Relaxed point defects in Cu2ZnSiSe4 (Pmn21)

Each is one defect in a periodic cell, named by the atoms that it adds and removes. Nearby atoms may have rearranged, and its site needn't be the most stable one. Unless it was free, the lattice is the bulk crystal's, which may come from another functional.

Cu in place of one Zn atom (Cu41Se80Si20Zn19, charge -1), relaxed in r2SCAN:
160
Lattice="-15.4752 0 0 -7.7376 -6.772 12.9026 -7.7376 13.5441 6.4513" pbc="T T T"
Se -15.477 4.562 2.262
Se -7.738 4.612 2.257
Se -17.453 1.132 2.417
Se -13.494 1.129 2.417
Se -9.74 1.108 2.407
Se -5.731 1.107 2.406
Se -11.609 4.395 2.427
Se -3.872 4.395 2.427
Cu -9.688 -1.168 3.234
Cu -5.791 -1.166 3.238
Cu -17.436 -1.13 3.227
Cu -13.518 -1.13 3.231
Si -11.635 2.214 3.158
Si -3.836 2.215 3.159
Cu -15.472 2.349 3.19
Zn -7.734 2.351 3.175
Cu -17.407 5.574 3.225
Cu -13.549 5.575 3.229
Cu -9.694 5.591 3.236
Cu -5.786 5.595 3.24
Se -19.34 2.148 5.473
Se -11.612 2.147 5.473
Se -19.341 8.932 5.484
Se -11.613 8.932 5.484
Se -17.326 -1.094 5.625
Se -13.623 -1.094 5.627
Se -9.591 -1.104 5.626
Se -5.883 -1.105 5.628
Se -15.478 2.362 5.603
Se -7.739 2.368 5.647
Se -17.323 5.656 5.622
Se -13.629 5.655 5.625
Se -9.596 5.66 5.627
Se -5.88 5.66 5.63
Se -15.478 9.133 5.646
Se -7.74 9.139 5.653
Zn -19.331 -2.35 6.395
Zn -11.615 -2.35 6.396
Si -15.473 -2.233 6.397
Si -7.737 -2.242 6.402
Zn -19.323 4.399 6.382
Zn -11.625 4.399 6.382
Si -15.475 4.48 6.394
Si -7.737 4.53 6.401
Zn -19.348 11.188 6.406
Zn -11.599 11.188 6.406
Si -15.475 11.297 6.4
Si -7.736 11.307 6.407
Cu -17.371 1.191 6.465
Cu -13.582 1.196 6.465
Cu -9.662 1.174 6.461
Cu -5.815 1.177 6.46
Cu -21.295 7.94 6.464
Cu -17.391 7.924 6.464
Cu -13.563 7.926 6.464
Cu -9.659 7.937 6.464
Se -15.475 -2.155 8.706
Se -7.738 -2.157 8.705
Se -15.475 4.618 8.71
Se -7.738 4.612 8.708
Se -23.213 11.399 8.71
Se -15.475 11.377 8.705
Se -19.345 -2.365 8.867
Se -11.61 -2.365 8.868
Se -21.199 1.106 8.851
Se -17.488 1.109 8.856
Se -13.459 1.108 8.855
Se -9.749 1.107 8.852
Se -19.347 4.403 8.864
Se -11.61 4.403 8.864
Se -21.199 7.88 8.855
Se -17.489 7.872 8.855
Se -13.46 7.872 8.855
Se -9.749 7.88 8.855
Se -19.349 11.18 8.875
Se -11.605 11.18 8.875
Si -19.341 -4.527 9.631
Si -11.604 -4.527 9.632
Zn -15.471 -4.403 9.632
Si -19.342 2.242 9.627
Si -11.606 2.242 9.627
Zn -15.472 2.372 9.622
Zn -7.735 2.358 9.632
Si -19.34 9.017 9.625
Si -11.607 9.017 9.624
Zn -15.474 9.127 9.629
Zn -23.211 9.151 9.625
Zn -7.734 -4.4 9.659
Cu -21.264 -1.167 9.693
Cu -17.427 -1.167 9.69
Cu -13.526 -1.165 9.695
Cu -9.689 -1.17 9.69
Cu -21.261 5.603 9.69
Cu -17.427 5.595 9.688
Cu -13.526 5.598 9.692
Cu -9.692 5.6 9.685
Se -19.347 -4.614 11.934
Se -11.604 -4.614 11.934
Se -19.346 2.161 11.935
Se -11.606 2.162 11.935
Se -19.343 8.934 11.933
Se -11.609 8.934 11.932
Se -15.476 -4.404 12.097
Se -7.739 -4.395 12.106
Se -21.355 -1.108 12.076
Se -17.333 -1.11 12.081
Se -13.617 -1.111 12.084
Se -9.595 -1.108 12.074
Se -23.215 2.364 12.101
Se -15.477 2.366 12.098
Se -25.067 5.667 12.077
Se -21.358 5.666 12.08
Se -17.33 5.667 12.079
Se -13.619 5.666 12.082
Se -23.214 9.143 12.094
Se -15.477 9.137 12.096
Cu -21.293 -5.594 12.941
Cu -17.394 -5.601 12.922
Cu -13.557 -5.598 12.922
Cu -9.657 -5.599 12.942
Zn -19.355 -2.359 12.872
Zn -11.592 -2.36 12.872
Si -23.212 -2.232 12.896
Si -15.475 -2.241 12.856
Cu -21.295 1.163 12.922
Cu -17.395 1.166 12.919
Cu -13.558 1.169 12.919
Cu -9.658 1.161 12.922
Zn -19.341 4.413 12.856
Zn -11.605 4.413 12.856
Si -23.212 4.527 12.854
Si -15.474 4.528 12.853
Cu -25.131 7.944 12.915
Cu -21.297 7.947 12.915
Cu -17.395 7.942 12.92
Cu -13.558 7.945 12.919
Se -23.213 4.603 15.16
Se -15.475 4.613 15.159
Se -25.23 1.094 15.311
Se -21.194 1.092 15.31
Se -17.487 1.105 15.31
Se -13.461 1.105 15.31
Se -27.088 4.41 15.326
Se -19.343 4.409 15.326
Se -25.221 7.881 15.305
Se -21.199 7.88 15.305
Se -17.483 7.885 15.309
Se -13.463 7.885 15.307
Si -27.077 2.242 16.079
Si -19.347 2.241 16.079
Zn -23.212 2.341 16.078
Zn -15.473 2.361 16.088
Cu -25.163 5.602 16.14
Cu -21.266 5.604 16.143
Cu -17.423 5.607 16.145
Cu -13.53 5.611 16.149
Se -29.096 5.672 18.535
Se -25.068 5.667 18.53
Se -21.358 5.666 18.532
Se -17.328 5.672 18.532

One Cu vacancy (Cu39Se80Si20Zn20, charge -1), relaxed in r2SCAN:
159
Lattice="-15.4752 0 0 -7.7376 -6.772 12.9026 -7.7376 13.5441 6.4513" pbc="T T T"
Se -15.486 4.607 2.243
Se -13.414 1.127 2.299
Se -7.738 4.606 2.254
Se -9.755 1.111 2.395
Se -5.713 1.106 2.4
Se -1.993 1.112 2.388
Se -11.609 4.391 2.413
Se -3.87 4.403 2.415
Zn -15.387 2.333 3.131
Cu -17.41 -1.17 3.216
Cu -9.698 -1.163 3.227
Cu -5.787 -1.169 3.239
Cu -13.53 -1.094 3.215
Si -11.635 2.22 3.177
Si -3.846 2.236 3.166
Zn -7.746 2.344 3.17
Cu -17.424 5.6 3.231
Cu -13.53 5.584 3.221
Cu -9.698 5.588 3.231
Cu -5.789 5.601 3.237
Se -19.335 2.153 5.477
Se -11.601 2.156 5.493
Se -19.338 8.941 5.484
Se -11.611 8.933 5.481
Se -17.327 -1.11 5.614
Se -13.62 -1.098 5.615
Se -9.588 -1.107 5.622
Se -5.878 -1.112 5.629
Se -15.47 2.364 5.624
Se -7.734 2.362 5.644
Se -17.326 5.667 5.622
Se -13.62 5.666 5.617
Se -9.592 5.662 5.623
Se -5.88 5.664 5.628
Se -15.477 9.141 5.647
Se -7.75 9.121 5.648
Zn -19.335 -2.363 6.415
Zn -11.608 -2.352 6.391
Si -15.468 -2.239 6.395
Si -7.735 -2.245 6.411
Zn -19.335 4.408 6.393
Zn -11.607 4.407 6.392
Si -15.47 4.52 6.389
Si -7.736 4.526 6.398
Zn -19.413 11.217 6.38
Zn -11.589 11.195 6.394
Si -15.489 11.31 6.397
Si -7.705 11.301 6.38
Cu -17.381 1.165 6.46
Cu -13.558 1.174 6.466
Cu -9.651 1.165 6.468
Cu -5.814 1.169 6.463
Cu -21.292 7.948 6.461
Cu -17.392 7.941 6.466
Cu -13.561 7.941 6.463
Cu -9.665 7.935 6.468
Se -15.472 -2.159 8.702
Se -7.734 -2.169 8.711
Se -15.472 4.613 8.698
Se -7.736 4.609 8.706
Se -23.196 11.378 8.696
Se -15.477 11.391 8.704
Se -19.343 -2.366 8.874
Se -11.606 -2.366 8.865
Se -21.193 1.102 8.853
Se -17.48 1.105 8.853
Se -13.459 1.107 8.857
Se -9.747 1.106 8.858
Se -19.343 4.405 8.868
Se -11.608 4.41 8.867
Se -21.191 7.877 8.852
Se -17.48 7.881 8.855
Se -13.459 7.88 8.853
Se -9.746 7.878 8.857
Se -19.357 11.182 8.869
Se -11.605 11.178 8.869
Si -11.592 -4.531 9.627
Zn -15.471 -4.412 9.637
Si -19.338 2.241 9.626
Si -11.603 2.246 9.628
Zn -15.47 2.365 9.632
Zn -7.729 2.356 9.634
Si -19.338 9.026 9.622
Si -11.601 9.017 9.627
Zn -23.201 9.144 9.624
Zn -15.47 9.144 9.63
Si -19.325 -4.527 9.669
Zn -7.711 -4.414 9.706
Cu -21.264 -1.174 9.705
Cu -17.424 -1.175 9.692
Cu -13.524 -1.171 9.689
Cu -9.684 -1.176 9.689
Cu -21.262 5.603 9.692
Cu -17.422 5.603 9.689
Cu -13.528 5.606 9.692
Cu -9.687 5.601 9.691
Se -19.469 -4.682 11.926
Se -11.587 -4.623 11.933
Se -19.346 2.159 11.933
Se -11.61 2.165 11.935
Se -19.339 8.934 11.931
Se -11.607 8.93 11.931
Se -23.098 -4.416 12.143
Se -15.491 -4.417 12.106
Se -21.357 -1.115 12.091
Se -17.346 -1.128 12.083
Se -13.623 -1.115 12.078
Se -9.599 -1.098 12.077
Se -23.212 2.365 12.102
Se -15.482 2.362 12.099
Se -25.067 5.668 12.081
Se -21.356 5.667 12.082
Se -17.327 5.668 12.08
Se -13.622 5.667 12.08
Se -23.209 9.139 12.093
Se -15.472 9.139 12.095
Zn -19.352 -2.45 12.836
Zn -11.596 -2.364 12.844
Si -23.22 -2.273 12.832
Si -15.482 -2.249 12.849
Cu -17.471 -5.551 12.894
Cu -13.553 -5.593 12.91
Cu -9.584 -5.563 12.884
Cu -21.297 1.158 12.917
Cu -17.398 1.152 12.915
Cu -13.56 1.166 12.915
Cu -9.659 1.17 12.919
Zn -19.338 4.412 12.856
Zn -11.607 4.418 12.868
Si -23.211 4.529 12.857
Si -15.473 4.527 12.862
Cu -25.128 7.945 12.918
Cu -21.29 7.948 12.919
Cu -17.389 7.944 12.923
Cu -13.555 7.946 12.926
Se -23.214 4.615 15.161
Se -15.467 4.617 15.164
Se -25.221 1.11 15.309
Se -21.196 1.102 15.306
Se -17.485 1.102 15.308
Se -13.457 1.108 15.305
Se -27.09 4.416 15.333
Se -19.34 4.409 15.325
Se -25.212 7.883 15.303
Se -21.191 7.881 15.308
Se -17.471 7.888 15.311
Se -13.442 7.886 15.303
Si -27.077 2.249 16.082
Si -19.341 2.241 16.077
Zn -23.204 2.361 16.084
Zn -15.472 2.365 16.09
Cu -21.262 5.606 16.145
Cu -25.162 5.61 16.155
Cu -17.42 5.609 16.152
Cu -13.531 5.615 16.197
Se -25.081 5.676 18.544
Se -21.36 5.667 18.533
Se -17.321 5.67 18.539
Se -29.126 5.724 18.571
